Relaxed point defects in TeSe3Mg4 (R-3m)

Each is one defect in a periodic cell, named by the atoms that it adds and removes. Nearby atoms may have rearranged, and its site needn't be the most stable one. Unless it was free, the lattice is the bulk crystal's, which may come from another functional.

Te in place of one Mg atom (Mg27Se21Te8, charge +2), loosely relaxed in r2SCAN+rVV10:
56
Lattice="-9.8559 3.4142 0 -1.9712 10.2425 0 -1.9712 -1.1381 -12.8833" pbc="T T T"
Te -9.845 5.643 -12.875
Te -5.889 5.612 -12.85
Te -11.765 2.344 -12.839
Te -7.946 9.14 -12.823
Te -5.943 7.985 -11.344
Mg -5.916 1.216 -11.012
Mg -7.937 4.495 -11.012
Mg -3.88 4.526 -11.016
Mg -11.832 4.623 -11.011
Mg -9.918 7.941 -11.003
Mg -11.767 11.356 -11.029
Se -3.941 0.1 -9.506
Se -9.871 3.392 -9.537
Se -5.93 3.437 -9.533
Se -11.834 6.836 -9.51
Se -7.967 6.777 -9.501
Se -3.872 6.78 -9.513
Se -9.837 10.256 -9.53
Mg -7.886 2.282 -7.968
Mg -5.913 5.699 -7.978
Mg -7.877 9.11 -7.985
Mg -3.948 9.096 -7.995
Mg -3.97 2.327 -7.933
Mg -9.891 5.641 -7.943
Mg -11.786 9.109 -7.944
Se -1.982 1.125 -6.43
Se -7.883 4.564 -6.436
Se -3.94 4.56 -6.428
Se -9.849 7.97 -6.438
Se -5.907 7.972 -6.449
Se -11.839 11.393 -6.434
Se -7.896 11.376 -6.437
Mg -5.917 3.414 -4.959
Mg -9.886 3.435 -4.912
Mg -1.958 3.413 -4.921
Mg -7.883 6.839 -4.933
Mg -3.913 6.854 -4.911
Mg -9.873 10.236 -4.927
Mg -5.92 10.204 -4.918
Se -3.952 2.208 -3.38
Se -7.926 2.316 -3.379
Se -5.86 5.71 -3.368
Se -9.843 5.7 -3.335
Se -1.972 5.683 -3.33
Se -7.893 9.109 -3.331
Se -3.942 9.102 -3.242
Mg -3.934 4.406 -1.976
Mg -7.779 4.625 -1.954
Mg -8.017 11.431 -1.968
Mg -1.956 1.199 -1.853
Mg -5.97 7.948 -1.859
Mg -1.918 7.943 -1.854
Mg -9.858 7.965 -1.798
Te -5.903 3.407 -0.084
Te -2.003 3.451 -0.02
Te -9.828 10.253 -0.017

Te in place of one Mg atom (Mg27Se21Te8, charge +1, atomic moments summing to 0.6 μB), loosely relaxed in r2SCAN+rVV10:
56
Lattice="-9.8559 3.4142 0 -1.9712 10.2425 0 -1.9712 -1.1381 -12.8833" pbc="T T T"
Te -3.944 2.228 -12.879
Te -9.851 5.636 -12.878
Te -11.768 2.305 -12.842
Te -7.927 9.117 -12.816
Te -5.936 7.99 -11.323
Mg -7.898 4.522 -11.082
Mg -3.939 4.541 -11.09
Mg -5.887 1.205 -11.006
Mg -11.849 4.608 -11.006
Mg -9.906 7.94 -11.021
Mg -11.777 11.34 -11.043
Se -9.864 3.399 -9.554
Se -5.948 3.469 -9.552
Se -7.97 6.78 -9.506
Se -3.87 6.782 -9.52
Se -11.829 6.872 -9.53
Se -9.829 10.265 -9.532
Se -3.938 0.268 -9.378
Mg -7.89 2.292 -7.979
Mg -9.899 5.651 -7.967
Mg -5.918 5.71 -7.995
Mg -11.784 9.116 -7.959
Mg -7.849 9.137 -8.005
Mg -3.962 9.13 -8.017
Mg -3.964 2.384 -7.911
Se -5.904 7.984 -6.455
Se -1.957 1.148 -6.403
Se -7.889 4.564 -6.444
Se -3.942 4.574 -6.419
Se -9.837 7.973 -6.448
Se -11.845 11.397 -6.44
Se -7.919 11.395 -6.402
Mg -9.88 3.435 -4.904
Mg -5.934 3.421 -4.935
Mg -1.943 3.416 -4.91
Mg -7.881 6.834 -4.927
Mg -3.914 6.859 -4.9
Mg -9.871 10.238 -4.918
Mg -5.918 10.221 -4.913
Se -3.95 2.226 -3.352
Se -5.891 5.698 -3.399
Se -1.943 5.672 -3.363
Se -7.94 2.311 -3.345
Se -9.838 5.693 -3.317
Se -7.874 9.1 -3.319
Se -3.946 9.108 -3.277
Mg -3.93 4.418 -1.915
Mg -7.768 4.624 -1.915
Mg -8.013 11.409 -1.945
Mg -1.957 1.166 -1.84
Mg -5.936 7.925 -1.822
Mg -1.964 7.915 -1.817
Mg -9.864 7.951 -1.784
Te -3.948 6.606 -0.172
Te -5.937 3.341 -0.062
Te -9.832 10.226 -0.022

Mg in place of one Se atom (Mg29Se20Te7, charge +2), relaxed in r2SCAN+rVV10:
56
Lattice="-9.8559 3.4142 0 -1.9712 10.2425 0 -1.9712 -1.1381 -12.8833" pbc="T T T"
Te -3.966 2.444 -12.77
Te -9.965 5.583 -12.762
Te -11.676 9.038 -12.744
Mg -5.936 1.129 -11.105
Mg -7.859 4.536 -11.105
Mg -5.911 7.968 -11.142
Mg -11.812 11.405 -11.102
Mg -11.916 4.528 -11.03
Mg -3.923 4.641 -11.014
Mg -9.777 7.902 -11.017
Se -9.886 3.392 -9.586
Se -5.918 3.454 -9.588
Se -7.841 6.821 -9.588
Se -3.952 6.869 -9.598
Se -9.832 10.235 -9.577
Se -5.939 10.221 -9.6
Se -11.828 6.812 -9.517
Mg -7.895 2.281 -8.027
Mg -3.946 2.277 -8.015
Mg -9.863 5.674 -8.018
Mg -5.897 5.694 -8.001
Mg -11.821 9.106 -8.02
Mg -7.885 9.105 -8.011
Mg -3.942 9.111 -8
Se -5.912 1.146 -6.482
Se -7.894 4.558 -6.478
Se -3.939 4.56 -6.465
Se -9.846 7.967 -6.486
Se -1.972 1.095 -6.418
Se -5.889 7.986 -6.419
Se -11.854 11.387 -6.439
Mg -5.92 3.408 -4.971
Mg -1.952 3.414 -4.964
Mg -7.897 6.849 -4.964
Mg -9.872 10.226 -4.97
Mg -9.825 3.429 -4.946
Mg -3.941 6.8 -4.938
Mg -5.948 10.262 -4.937
Se -3.934 2.284 -3.382
Se -9.853 5.726 -3.368
Se -5.937 5.666 -3.383
Se -1.949 5.692 -3.363
Se -7.893 9.122 -3.353
Se -9.847 12.476 -3.392
Mg -3.945 9.101 -2.306
Mg -7.863 4.505 -1.845
Mg -3.981 4.557 -1.842
Mg -9.846 7.97 -1.79
Mg -7.852 11.413 -1.833
Mg -1.961 1.649 -1.722
Mg -6.357 7.708 -1.736
Mg -11.379 11.117 -1.713
Te -3.95 6.899 -0.238
Te -5.86 10.211 -0.214
Te -2.022 10.211 -0.242
Te -5.905 3.406 -0.013

Mg in place of one Se atom (Mg29Se20Te7, charge -2), relaxed in r2SCAN+rVV10:
56
Lattice="-9.8559 3.4142 0 -1.9712 10.2425 0 -1.9712 -1.1381 -12.8833" pbc="T T T"
Te -11.805 2.297 -12.866
Te -11.786 9.096 -12.863
Te -7.882 9.11 -12.862
Te -3.962 2.348 -12.848
Mg -7.848 4.609 -11.192
Mg -3.979 4.644 -11.165
Mg -5.902 7.971 -11.181
Mg -5.941 1.107 -11.122
Mg -11.835 4.537 -11.104
Mg -9.812 7.969 -11.106
Mg -11.83 11.431 -11.112
Se -3.928 0.011 -9.561
Se -5.907 3.449 -9.611
Se -11.822 6.823 -9.558
Se -7.861 6.819 -9.593
Se -3.965 6.841 -9.582
Se -9.84 3.44 -9.543
Se -9.867 10.268 -9.546
Mg -7.88 2.286 -7.985
Mg -3.923 2.262 -7.971
Mg -9.859 5.649 -7.981
Mg -5.929 5.669 -7.986
Mg -11.838 9.104 -8.012
Mg -7.869 9.111 -8.018
Mg -3.946 9.116 -7.976
Se -7.894 4.526 -6.458
Se -3.932 4.57 -6.465
Se -9.853 7.939 -6.517
Se -5.955 7.946 -6.492
Se -11.815 11.365 -6.502
Se -7.858 11.358 -6.467
Se -1.974 1.053 -6.369
Mg -9.941 10.238 -4.967
Mg -1.938 3.349 -4.906
Mg -5.875 3.411 -4.944
Mg -7.885 6.832 -4.932
Mg -3.978 6.92 -4.76
Mg -9.851 3.268 -4.658
Mg -5.913 10.116 -4.682
Se -7.662 2.225 -3.369
Se -3.965 2.37 -3.363
Se -1.94 5.545 -3.389
Se -6.031 5.575 -3.372
Se -9.769 5.739 -3.387
Se -8.119 9.159 -3.4
Mg -3.952 9.052 -2.834
Mg -6.278 7.89 -1.986
Mg -11.493 11.288 -1.951
Mg -3.985 4.604 -1.86
Mg -1.938 1.368 -1.823
Mg -7.912 4.486 -1.829
Mg -9.899 7.946 -1.812
Mg -7.775 11.379 -1.803
Te -3.947 6.985 -0.291
Te -5.895 3.449 -0.006
Te -7.936 6.812 -0.003

Mg in place of one Se atom (Mg29Se20Te7, charge -4), relaxed in r2SCAN+rVV10:
56
Lattice="-9.8559 3.4142 0 -1.9712 10.2425 0 -1.9712 -1.1381 -12.8833" pbc="T T T"
Te -11.794 2.306 -12.857
Te -7.883 2.276 -12.872
Te -3.947 2.266 -12.869
Te -5.908 5.645 -12.829
Mg -9.843 7.991 -11.163
Mg -5.904 7.961 -11.173
Mg -5.935 1.091 -11.124
Mg -11.818 4.534 -11.093
Mg -7.856 4.545 -11.106
Mg -3.956 4.584 -11.109
Mg -11.843 11.423 -11.109
Se -7.879 6.829 -9.591
Se -11.826 6.868 -9.596
Se -5.914 10.216 -9.564
Se -9.861 10.261 -9.554
Se -9.851 3.438 -9.516
Se -5.92 3.375 -9.524
Se -3.938 6.881 -9.547
Mg -7.882 2.265 -7.957
Mg -3.934 2.273 -7.999
Mg -9.857 5.709 -8.012
Mg -5.928 5.692 -8.003
Mg -11.821 9.126 -8.007
Mg -7.872 9.091 -7.995
Mg -3.938 9.123 -7.911
Se -1.968 1.228 -6.537
Se -3.944 4.581 -6.454
Se -5.953 7.919 -6.503
Se -9.848 7.978 -6.485
Se -11.799 11.358 -6.459
Se -7.894 4.548 -6.438
Se -7.837 11.344 -6.423
Mg -1.931 3.334 -4.885
Mg -5.891 3.413 -4.892
Mg -7.841 6.897 -4.877
Mg -9.927 10.237 -4.868
Mg -9.821 3.408 -4.74
Mg -3.974 6.774 -4.74
Mg -5.914 10.28 -4.726
Se -7.706 2.22 -3.353
Se -1.95 5.516 -3.369
Se -9.741 5.763 -3.374
Se -3.952 2.46 -3.31
Se -6.035 5.588 -3.331
Se -8.06 9.128 -3.337
Mg -3.96 9.101 -3.226
Mg -1.944 1.256 -1.907
Mg -6.016 7.897 -1.906
Mg -1.912 7.915 -1.918
Mg -7.925 4.46 -1.823
Mg -3.981 4.642 -1.797
Mg -9.872 7.957 -1.79
Mg -7.8 11.367 -1.815
Te -7.887 6.803 -0.016
Te -5.916 10.229 -0.029
Te -9.872 10.275 -0.029

Mg in place of one Se atom (Mg29Se20Te7, charge +1, atomic moments summing to 0.3 μB), loosely relaxed in r2SCAN+rVV10:
56
Lattice="-9.8559 3.4142 0 -1.9712 10.2425 0 -1.9712 -1.1381 -12.8833" pbc="T T T"
Te -3.945 2.402 -12.805
Te -9.9 5.623 -12.817
Te -11.694 9.073 -12.772
Mg -5.915 1.109 -11.136
Mg -11.866 4.522 -11.058
Mg -7.838 4.55 -11.127
Mg -3.944 4.65 -11.067
Mg -9.765 7.916 -11.059
Mg -5.911 7.969 -11.148
Mg -11.809 11.429 -11.098
Se -9.857 3.41 -9.561
Se -5.91 3.451 -9.591
Se -7.844 6.829 -9.592
Se -3.946 6.86 -9.577
Se -9.828 10.238 -9.578
Se -5.927 10.226 -9.592
Se -11.823 6.81 -9.532
Mg -7.899 2.29 -8.013
Mg -3.944 2.284 -8.018
Mg -9.868 5.674 -8.005
Mg -5.911 5.672 -7.992
Mg -11.833 9.104 -8.02
Mg -7.892 9.107 -8.015
Mg -3.936 9.112 -7.989
Se -5.927 1.144 -6.487
Se -7.918 4.545 -6.459
Se -3.943 4.556 -6.453
Se -9.867 7.969 -6.489
Se -1.985 1.1 -6.415
Se -5.923 7.97 -6.432
Se -11.868 11.388 -6.42
Mg -5.92 3.373 -4.954
Mg -7.901 6.839 -4.964
Mg -1.96 3.422 -4.934
Mg -4.012 6.819 -4.878
Mg -9.908 10.228 -4.947
Mg -5.977 10.236 -4.93
Mg -9.882 3.423 -4.827
Se -3.893 2.246 -3.366
Se -5.971 5.555 -3.39
Se -9.813 5.79 -3.356
Se -7.969 9.132 -3.386
Se -9.822 12.478 -3.36
Se -1.992 5.719 -3.341
Mg -4.029 9.079 -2.535
Mg -6.304 7.699 -1.868
Mg -7.881 4.492 -1.819
Mg -3.968 4.562 -1.826
Mg -9.853 8.005 -1.786
Mg -7.83 11.401 -1.833
Mg -1.858 1.554 -1.725
Mg -11.431 11.215 -1.695
Te -3.918 6.917 -0.199
Te -5.811 10.211 -0.226
Te -9.846 3.404 -0.076
Te -5.879 3.416 -0.016

Mg in place of one Se atom (Mg29Se20Te7, charge -1, atomic moments summing to 0.3 μB), relaxed in r2SCAN+rVV10:
56
Lattice="-9.8559 3.4142 0 -1.9712 10.2425 0 -1.9712 -1.1381 -12.8833" pbc="T T T"
Te -9.901 5.684 -12.878
Te -3.957 2.375 -12.831
Te -11.767 9.094 -12.84
Mg -7.842 4.604 -11.187
Mg -5.906 7.966 -11.175
Mg -5.942 1.116 -11.119
Mg -11.843 4.534 -11.105
Mg -3.98 4.657 -11.146
Mg -9.8 7.969 -11.097
Mg -11.835 11.431 -11.114
Se -9.846 3.427 -9.558
Se -5.915 3.456 -9.609
Se -11.827 6.815 -9.559
Se -7.864 6.824 -9.596
Se -3.966 6.845 -9.583
Se -5.908 10.243 -9.568
Se -9.868 10.256 -9.554
Mg -7.885 2.284 -7.994
Mg -3.923 2.255 -7.985
Mg -9.868 5.646 -7.988
Mg -5.936 5.667 -7.988
Mg -11.835 9.092 -8.021
Mg -7.873 9.109 -8.016
Mg -3.949 9.121 -7.985
Se -7.907 4.522 -6.455
Se -3.937 4.555 -6.47
Se -9.855 7.935 -6.509
Se -5.94 7.939 -6.471
Se -11.835 11.358 -6.481
Se -7.865 11.366 -6.478
Se -1.975 1.056 -6.37
Mg -9.936 10.241 -4.968
Mg -5.866 3.4 -4.948
Mg -1.939 3.362 -4.914
Mg -7.898 6.822 -4.936
Mg -3.974 6.858 -4.831
Mg -9.841 3.274 -4.692
Mg -5.933 10.115 -4.712
Se -7.666 2.246 -3.373
Se -3.931 2.327 -3.35
Se -5.987 5.596 -3.39
Se -1.963 5.582 -3.389
Se -9.799 5.727 -3.361
Se -8.117 9.157 -3.402
Mg -3.946 9.026 -2.801
Mg -6.293 7.899 -1.965
Mg -11.456 11.291 -1.916
Mg -1.938 1.417 -1.76
Mg -7.889 4.503 -1.829
Mg -3.979 4.592 -1.849
Mg -9.904 7.96 -1.805
Mg -7.786 11.386 -1.809
Te -3.94 6.983 -0.282
Te -9.85 3.439 -0.021
Te -5.899 3.445 -0.01
Te -5.893 10.261 -0.012

Mg in place of one Se atom (Mg29Se20Te7, charge -3, atomic moments summing to 0.3 μB), loosely relaxed in r2SCAN+rVV10:
56
Lattice="-9.8559 3.4142 0 -1.9712 10.2425 0 -1.9712 -1.1381 -12.8833" pbc="T T T"
Te -11.794 2.294 -12.86
Te -7.877 2.284 -12.874
Te -3.956 2.283 -12.861
Te -11.816 9.119 -12.88
Mg -5.909 7.955 -11.166
Mg -5.938 1.1 -11.115
Mg -11.823 4.535 -11.093
Mg -7.839 4.561 -11.127
Mg -3.972 4.601 -11.116
Mg -9.822 7.981 -11.129
Mg -11.832 11.421 -11.104
Se -7.874 6.824 -9.579
Se -11.829 6.857 -9.579
Se -3.948 6.872 -9.552
Se -5.911 10.22 -9.559
Se -9.859 10.261 -9.552
Se -9.846 3.437 -9.527
Se -5.912 3.394 -9.543
Mg -7.888 2.272 -7.98
Mg -3.928 2.271 -7.995
Mg -9.871 5.695 -8
Mg -5.927 5.686 -7.998
Mg -11.816 9.121 -8.014
Mg -7.886 9.09 -8.006
Mg -3.935 9.122 -7.931
Se -1.982 1.178 -6.484
Se -3.934 4.582 -6.45
Se -5.959 7.94 -6.491
Se -9.858 7.966 -6.481
Se -11.798 11.353 -6.479
Se -7.896 4.543 -6.433
Se -7.863 11.352 -6.448
Mg -5.893 3.401 -4.897
Mg -1.928 3.357 -4.885
Mg -7.857 6.88 -4.884
Mg -9.933 10.236 -4.89
Mg -3.991 6.793 -4.791
Mg -5.976 10.253 -4.788
Mg -9.8 3.394 -4.746
Se -1.969 5.565 -3.351
Se -9.755 5.774 -3.363
Se -8.051 9.142 -3.361
Se -7.715 2.212 -3.336
Se -3.935 2.393 -3.338
Se -6.023 5.577 -3.34
Mg -3.955 9.107 -3.191
Mg -6.054 7.908 -1.904
Mg -11.686 11.329 -1.877
Mg -1.915 1.278 -1.836
Mg -7.916 4.473 -1.817
Mg -3.985 4.609 -1.807
Mg -9.872 7.968 -1.795
Mg -7.793 11.369 -1.804
Te -7.891 6.808 -0.013
Te -3.928 6.816 -0.015
Te -5.912 10.25 0

Mg in place of one Te atom (Mg29Se21Te6, charge +4), loosely relaxed in r2SCAN+rVV10:
56
Lattice="-9.8559 3.4142 0 -1.9712 10.2425 0 -1.9712 -1.1381 -12.8833" pbc="T T T"
Te -3.98 2.181 -12.826
Te -9.903 5.596 -12.804
Te -11.837 9.16 -12.843
Mg -5.95 1.094 -11.009
Mg -7.828 4.521 -11.024
Mg -3.935 4.571 -11.004
Mg -9.874 7.987 -11.025
Mg -6.03 7.849 -10.897
Mg -11.692 11.279 -10.903
Mg -11.799 4.777 -10.589
Se -9.868 3.376 -9.553
Se -3.941 6.892 -9.608
Se -5.868 10.222 -9.585
Se -5.912 3.392 -9.55
Se -7.942 6.771 -9.516
Se -9.8 10.194 -9.499
Se -11.83 6.958 -9.434
Mg -7.864 2.273 -7.959
Mg -5.936 5.67 -7.993
Mg -3.922 9.089 -7.959
Mg -3.977 2.265 -7.937
Mg -9.848 5.683 -7.888
Mg -11.812 9.145 -7.91
Mg -7.882 9.052 -7.949
Se -3.972 4.577 -6.494
Se -5.897 7.96 -6.487
Se -7.896 11.337 -6.459
Se -1.972 1.133 -6.397
Se -7.91 4.538 -6.392
Se -11.798 11.352 -6.443
Se -9.836 7.899 -6.345
Mg -5.944 3.388 -5.034
Mg -2.082 3.423 -5.004
Mg -3.893 6.816 -4.989
Mg -7.788 6.872 -4.953
Mg -5.962 10.187 -4.986
Mg -9.86 3.334 -4.904
Mg -9.82 10.183 -4.904
Se -4.091 2.338 -3.415
Se -1.949 5.55 -3.371
Se -5.818 5.739 -3.432
Se -7.848 9.048 -3.293
Se -3.915 9.027 -3.335
Se -9.885 12.416 -3.314
Se -9.859 5.428 -3.058
Mg -2.414 1.033 -2.171
Mg -7.485 4.443 -2.144
Mg -1.961 7.731 -1.958
Mg -3.943 4.557 -1.834
Mg -5.878 7.905 -1.84
Mg -9.848 8.065 -1.803
Mg -7.902 11.324 -1.792
Mg -9.919 5.043 -0.548
Te -6.052 3.407 -0.001
Te -3.867 6.848 -0.009
Te -5.762 10.171 -0.002

Mg in place of one Te atom (Mg29Se21Te6, charge +1, atomic moments summing to 0.3 μB), loosely relaxed in r2SCAN+rVV10:
56
Lattice="-9.8559 3.4142 0 -1.9712 10.2425 0 -1.9712 -1.1381 -12.8833" pbc="T T T"
Te -5.815 5.744 -12.875
Te -7.755 9.079 -12.875
Mg -5.947 1.14 -11.098
Mg -3.903 4.512 -11.105
Mg -7.869 4.585 -11.116
Mg -9.847 7.978 -11.134
Mg -11.827 4.575 -10.891
Mg -5.933 7.944 -10.9
Mg -11.804 11.377 -10.905
Se -5.913 3.411 -9.583
Se -7.917 6.818 -9.557
Se -9.83 3.431 -9.501
Se -3.942 6.81 -9.498
Se -11.823 6.855 -9.545
Se -9.838 10.232 -9.546
Se -5.934 10.247 -9.492
Mg -7.859 2.285 -7.973
Mg -3.959 2.284 -7.982
Mg -9.849 5.695 -7.953
Mg -5.925 5.669 -7.989
Mg -11.821 9.108 -7.963
Mg -7.892 9.106 -7.97
Mg -3.941 9.103 -7.963
Se -5.931 7.956 -6.452
Se -5.914 1.139 -6.443
Se -1.978 1.147 -6.444
Se -3.945 4.544 -6.442
Se -7.867 4.563 -6.434
Se -9.852 7.976 -6.444
Se -11.821 11.372 -6.442
Mg -9.857 3.415 -4.923
Mg -5.907 3.414 -4.917
Mg -1.977 3.414 -4.924
Mg -3.948 6.824 -4.932
Mg -7.872 6.852 -4.898
Mg -9.84 10.235 -4.902
Mg -5.939 10.232 -4.914
Se -7.864 2.271 -3.393
Se -9.856 5.71 -3.39
Se -3.968 9.087 -3.385
Se -3.962 2.289 -3.343
Se -5.88 5.701 -3.331
Se -1.974 5.667 -3.338
Se -7.883 9.107 -3.303
Mg -2.001 1.142 -1.99
Mg -7.86 4.573 -1.991
Mg -1.969 7.954 -1.98
Mg -3.95 4.54 -1.752
Mg -5.93 7.931 -1.77
Mg -9.894 8.007 -1.781
Mg -7.851 11.377 -1.789
Te -1.937 3.276 -0.001
Mg -9.86 3.437 -0.002
Te -6.043 3.434 -0.014
Te -7.986 6.771 -0.012
Te -9.883 10.376 -0.003

Mg in place of one Te atom (Mg29Se21Te6, charge +3, atomic moments summing to 0.3 μB), loosely relaxed in r2SCAN+rVV10:
56
Lattice="-9.8559 3.4142 0 -1.9712 10.2425 0 -1.9712 -1.1381 -12.8833" pbc="T T T"
Te -3.925 2.084 -12.855
Te -7.796 9.026 -12.871
Te -11.869 9.145 -12.862
Te -9.935 5.572 -12.845
Mg -7.848 4.549 -11.062
Mg -9.874 7.976 -11.062
Mg -5.945 1.1 -11.036
Mg -3.934 4.545 -11.042
Mg -5.979 7.89 -10.972
Mg -11.756 11.318 -10.983
Mg -11.83 4.76 -10.654
Se -9.873 3.393 -9.562
Se -5.912 3.395 -9.568
Se -3.949 6.883 -9.601
Se -5.893 10.221 -9.556
Se -7.928 6.8 -9.536
Se -11.836 6.947 -9.463
Se -9.826 10.216 -9.52
Mg -7.867 2.268 -7.975
Mg -5.933 5.686 -8.002
Mg -7.887 9.067 -7.96
Mg -3.938 9.091 -7.958
Mg -3.976 2.277 -7.94
Mg -9.847 5.696 -7.916
Mg -11.817 9.157 -7.934
Se -3.963 4.581 -6.49
Se -5.905 7.965 -6.466
Se -7.895 11.348 -6.455
Se -1.972 1.143 -6.401
Se -7.908 4.545 -6.413
Se -9.841 7.916 -6.36
Se -11.81 11.371 -6.435
Mg -5.939 3.402 -5.021
Mg -2.05 3.434 -4.973
Mg -3.894 6.83 -4.965
Mg -5.954 10.193 -4.956
Mg -9.865 3.379 -4.883
Mg -7.824 6.854 -4.922
Mg -9.825 10.191 -4.891
Se -4.062 2.336 -3.408
Se -5.812 5.743 -3.422
Se -1.946 5.592 -3.34
Se -7.863 9.053 -3.291
Se -3.924 9.063 -3.305
Se -9.871 12.442 -3.331
Se -9.836 5.47 -3.079
Mg -2.361 1.095 -2.087
Mg -7.499 4.477 -2.124
Mg -1.964 7.833 -1.896
Mg -3.919 4.552 -1.81
Mg -5.902 7.899 -1.802
Mg -9.863 7.995 -1.781
Mg -7.906 11.32 -1.791
Mg -9.833 4.62 -0.4
Te -6 3.407 -0.022
Te -3.852 6.818 -0.001

One Te vacancy (Mg64Se48Te15, charge +2), relaxed in r2SCAN+rVV10:
127
Lattice="-15.7694 0 0 -7.8847 -13.6567 0 -7.8847 4.5522 12.8833" pbc="T T T"
Te -19.837 -13.655 -0.001
Te -9.792 -10.358 -0.001
Te -5.98 -10.355 0
Te -19.712 -6.83 0.003
Te -11.827 -6.832 0
Te -7.885 -6.837 0.009
Te -9.864 -3.411 0.009
Te -5.906 -3.412 0.009
Te -17.673 -3.303 0
Te -13.861 -3.302 0.001
Te -7.885 -0.002 0.002
Te -3.817 0.001 0.001
Mg -19.693 -11.368 1.788
Mg -15.771 -11.377 1.781
Mg -11.848 -11.37 1.788
Mg -21.683 -7.962 1.782
Mg -17.736 -7.969 1.782
Mg -13.803 -7.97 1.782
Mg -9.857 -7.964 1.781
Mg -19.712 -4.555 1.782
Mg -15.768 -4.575 1.788
Mg -11.824 -4.557 1.782
Mg -7.885 -4.553 1.787
Mg -9.854 -1.139 1.781
Mg -5.917 -1.14 1.782
Mg -23.655 -11.223 1.943
Mg -17.878 -1.218 1.944
Mg -13.662 -1.217 1.944
Se -19.725 -9.109 3.325
Se -15.77 -9.106 3.325
Se -11.814 -9.11 3.324
Se -21.683 -5.691 3.329
Se -17.742 -5.677 3.325
Se -13.796 -5.677 3.325
Se -9.856 -5.691 3.329
Se -7.886 -2.276 3.328
Se -15.77 -2.231 3.287
Se -17.703 1.116 3.288
Se -13.838 1.115 3.288
Se -9.867 1.129 3.325
Se -5.904 1.13 3.325
Se -23.654 -9.057 3.368
Se -19.753 -2.301 3.37
Se -11.787 -2.301 3.369
Mg -25.631 -10.225 4.912
Mg -21.678 -10.224 4.913
Mg -17.74 -10.242 4.879
Mg -13.8 -10.242 4.88
Mg -23.653 -6.801 4.897
Mg -19.722 -6.822 4.884
Mg -15.769 -6.831 4.88
Mg -11.816 -6.824 4.883
Mg -21.709 -3.428 4.896
Mg -17.754 -3.428 4.913
Mg -13.784 -3.429 4.913
Mg -9.832 -3.429 4.896
Mg -19.732 -0.005 4.913
Mg -15.77 -0.001 4.92
Mg -11.809 -0.005 4.912
Mg -7.886 -0.012 4.883
Se -23.654 -11.375 6.444
Se -21.686 -7.96 6.442
Se -17.746 -7.963 6.44
Se -13.792 -7.963 6.44
Se -9.852 -7.96 6.441
Se -19.721 -4.553 6.442
Se -15.769 -4.553 6.442
Se -11.818 -4.554 6.442
Se -7.885 -4.553 6.442
Se -17.747 -1.142 6.444
Se -13.794 -1.142 6.443
Se -9.853 -1.145 6.441
Se -5.918 -1.145 6.442
Se -11.827 2.275 6.442
Se -7.885 2.269 6.439
Se -3.943 2.276 6.442
Mg -23.653 -9.093 8
Mg -19.73 -9.101 7.971
Mg -15.769 -9.105 7.963
Mg -11.807 -9.1 7.971
Mg -21.707 -5.677 7.987
Mg -17.755 -5.676 7.97
Mg -13.785 -5.677 7.971
Mg -9.831 -5.678 7.988
Mg -19.723 -2.282 8
Mg -15.77 -2.274 8.004
Mg -11.817 -2.283 8
Mg -7.886 -2.304 7.987
Mg -17.738 1.137 8.004
Mg -13.8 1.137 8.004
Mg -9.861 1.118 7.97
Mg -5.909 1.12 7.971
Se -19.753 -6.805 9.514
Se -11.786 -6.804 9.514
Se -7.885 -0.049 9.515
Se -25.635 -10.235 9.558
Se -21.672 -10.235 9.559
Se -17.701 -10.221 9.596
Se -13.836 -10.221 9.595
Se -15.769 -6.875 9.596
Se -23.654 -6.83 9.556
Se -21.683 -3.414 9.554
Se -17.743 -3.428 9.558
Se -13.797 -3.428 9.559
Se -9.857 -3.415 9.555
Se -19.725 0.004 9.559
Se -15.769 0 9.559
Se -11.814 0.003 9.559
Mg -17.877 -7.889 10.939
Mg -13.662 -7.887 10.939
Mg -7.883 2.117 10.94
Mg -25.621 -7.966 11.102
Mg -21.686 -7.968 11.103
Mg -23.654 -4.553 11.096
Mg -19.715 -4.551 11.101
Mg -15.771 -4.531 11.096
Mg -11.827 -4.55 11.102
Mg -21.681 -1.142 11.102
Mg -17.737 -1.136 11.101
Mg -13.802 -1.137 11.102
Mg -9.857 -1.144 11.103
Mg -19.69 2.265 11.095
Mg -15.768 2.271 11.102
Mg -11.846 2.263 11.096
Te -25.635 -5.694 12.874
Te -21.674 -5.696 12.875
Te -23.654 -2.267 12.874
